Relaxed surfaces of Cd3Zn2TeSe4 (Imm2)

Miller indices refer to the conventional cell with roughly a = 4.2 Å, b = 21.6 Å, c = 6.0 Å. A slab's termination, or an adsorbate's site, needn't be the most stable one. Unless it was free, the lattice is the bulk crystal's, which may come from another functional.

A (100) slab (15 Cd, 20 Se, 5 Te and 10 Zn atoms), relaxed in r2SCAN:
50
Lattice="5.966 0 0 0 21.5628 0 0 0 22.863" pbc="T T F"
Te 4.703 10.781 6.655
Se 4.733 2.383 6.962
Se 4.733 19.18 6.962
Se 4.539 6.24 7.248
Se 4.539 15.323 7.248
Cd 5.638 0 7.477
Cd 5.828 8.452 7.649
Cd 5.828 13.111 7.649
Zn 5.836 4.315 7.828
Zn 5.836 17.248 7.828
Cd 3.231 10.781 9.056
Te 1.869 0 9.174
Cd 3.332 2.398 9.202
Cd 3.332 19.165 9.202
Zn 3.269 6.393 9.316
Se 1.9 8.463 9.281
Se 1.9 13.1 9.281
Zn 3.269 15.17 9.316
Se 1.666 4.47 9.419
Se 1.666 17.092 9.419
Cd 0.209 0 11.432
Se 4.824 2.321 11.432
Zn 0.232 4.365 11.432
Se 4.62 6.307 11.432
Cd 0.343 8.396 11.432
Te 4.794 10.781 11.432
Cd 0.343 13.166 11.432
Se 4.62 15.255 11.432
Zn 0.232 17.198 11.432
Se 4.824 19.241 11.432
Se 1.666 4.47 13.444
Se 1.666 17.092 13.444
Zn 3.269 6.393 13.547
Zn 3.269 15.17 13.547
Se 1.9 8.463 13.582
Se 1.9 13.1 13.582
Te 1.869 0 13.689
Cd 3.332 2.398 13.661
Cd 3.332 19.165 13.661
Cd 3.231 10.781 13.807
Zn 5.836 4.315 15.035
Zn 5.836 17.248 15.035
Cd 5.828 8.452 15.214
Cd 5.828 13.111 15.214
Cd 5.638 0 15.386
Se 4.539 6.24 15.615
Se 4.539 15.323 15.615
Se 4.733 2.383 15.901
Se 4.733 19.18 15.901
Te 4.703 10.781 16.208

A (152) slab (15 Cd, 20 Se, 5 Te and 10 Zn atoms), relaxed in r2SCAN with the first 10 atoms held:
50
Lattice="10.3709 0 0 3.4881 12.3874 0 0 0 23.2663" pbc="T T F"
Se 2.632 7.242 11.437
Cd 7.056 9.575 11.513
Cd 3.493 12.384 11.518
Se 6.083 5.117 11.637
Zn 10.494 7.28 11.595
Se 9.702 9.603 11.616
Zn 3.573 4.962 11.686
Te 6.263 12.26 11.738
Se 9.683 2.546 11.829
Cd 7.037 2.649 11.799
Te 10.039 2.603 6.967
Se 6.421 12.066 7.185
Se 6.282 5.252 7.328
Se 9.471 9.577 7.262
Se 2.493 7.522 7.407
Cd 7.416 2.975 7.691
Cd 0.447 0.078 7.76
Cd 3.778 5.349 7.998
Zn 7.213 9.951 7.955
Zn 10.559 7.61 8.064
Cd 3.57 1.106 9.318
Cd 10.484 10.818 9.342
Se 5.987 8.443 9.39
Zn 3.471 8.505 9.414
Te 6.357 1.169 9.488
Cd 10.521 3.685 9.541
Zn 6.953 6.146 9.491
Se 13.139 10.872 9.455
Se 9.465 6.162 9.633
Se 2.808 3.659 9.712
Se 9.576 6.074 13.556
Se 2.656 3.821 13.692
Zn 7.069 6.098 13.735
Cd 3.548 8.308 13.741
Se 6.206 8.403 13.735
Zn 10.511 3.799 13.811
Te 13.066 10.999 13.839
Se 6.217 1.243 13.92
Cd 10.277 10.964 13.914
Cd 3.573 1.331 14.066
Zn 7.341 2.893 15.246
Zn 3.9 5.2 15.223
Cd 10.732 7.503 15.423
Cd 0.308 0.536 15.488
Cd 7.029 10.172 15.467
Se 6.235 4.96 15.724
Se 9.639 2.865 15.892
Se 2.868 7.176 16.03
Se 2.735 0.119 16.252
Te 9.611 9.827 16.4

A (110) slab (18 Cd, 24 Se, 6 Te and 12 Zn atoms), relaxed in r2SCAN with the first 22 atoms held:
60
Lattice="11.3857 0 0 3.1261 11.5152 0 0 0 26.8653" pbc="T T F"
Te 12.08 4.119 11.352
Te 13.643 9.877 11.352
Cd 2.65 2.161 11.824
Cd 4.214 7.919 11.824
Se 5.043 3.231 12.223
Se 6.606 8.988 12.223
Zn 6.378 1.172 12.583
Zn 7.941 6.93 12.583
Se 8.662 1.978 12.975
Se 10.225 7.736 12.975
Cd 10.593 0.206 13.433
Cd 12.157 5.964 13.433
Se 1.77 0.758 13.891
Se 3.333 6.516 13.891
Zn 4.896 4.665 14.283
Zn 6.46 10.423 14.283
Se 5.525 0.009 14.642
Se 7.088 5.766 14.642
Cd 8.612 3.634 15.041
Cd 10.175 9.391 15.041
Te 11.29 4.334 15.514
Te 12.853 10.091 15.514
Te 2.99 9.544 6.554
Cd 4.918 8.332 7.931
Se 5.886 3.138 8.101
Se 7.452 8.831 8.159
Se 9.526 1.823 8.553
Se 11.039 7.653 8.589
Cd 3.947 1.742 8.664
Cd 13.962 11.047 8.754
Zn 7.289 1.391 9.048
Zn 8.783 7.106 9.12
Cd 12.862 6.145 9.585
Se 4.104 6.361 9.647
Se 2.253 0.387 9.814
Zn 7.152 10.179 10.132
Zn 5.649 4.519 10.155
Se 7.912 5.437 10.619
Se 9.416 11.285 10.56
Cd 9.486 3.22 10.759
Cd 11.002 9.096 10.804
Cd 1.769 2.331 16.049
Cd 3.271 7.996 16.117
Se 4.223 3.399 16.279
Se 5.774 9.134 16.273
Zn 5.644 1.416 16.714
Zn 7.239 7.073 16.728
Se 9.633 7.678 17.058
Se 7.902 2.24 17.226
Cd 10.034 0.716 17.272
Zn 5.706 11.056 17.724
Zn 4.343 5.259 17.834
Cd 11.692 5.487 18.116
Cd 8.777 9.681 18.191
Se 0.965 1.152 18.291
Se 2.596 6.77 18.307
Se 4.66 0.348 18.729
Se 6.376 6.073 18.74
Cd 8.29 4.343 18.941
Te 10.572 4.377 20.305
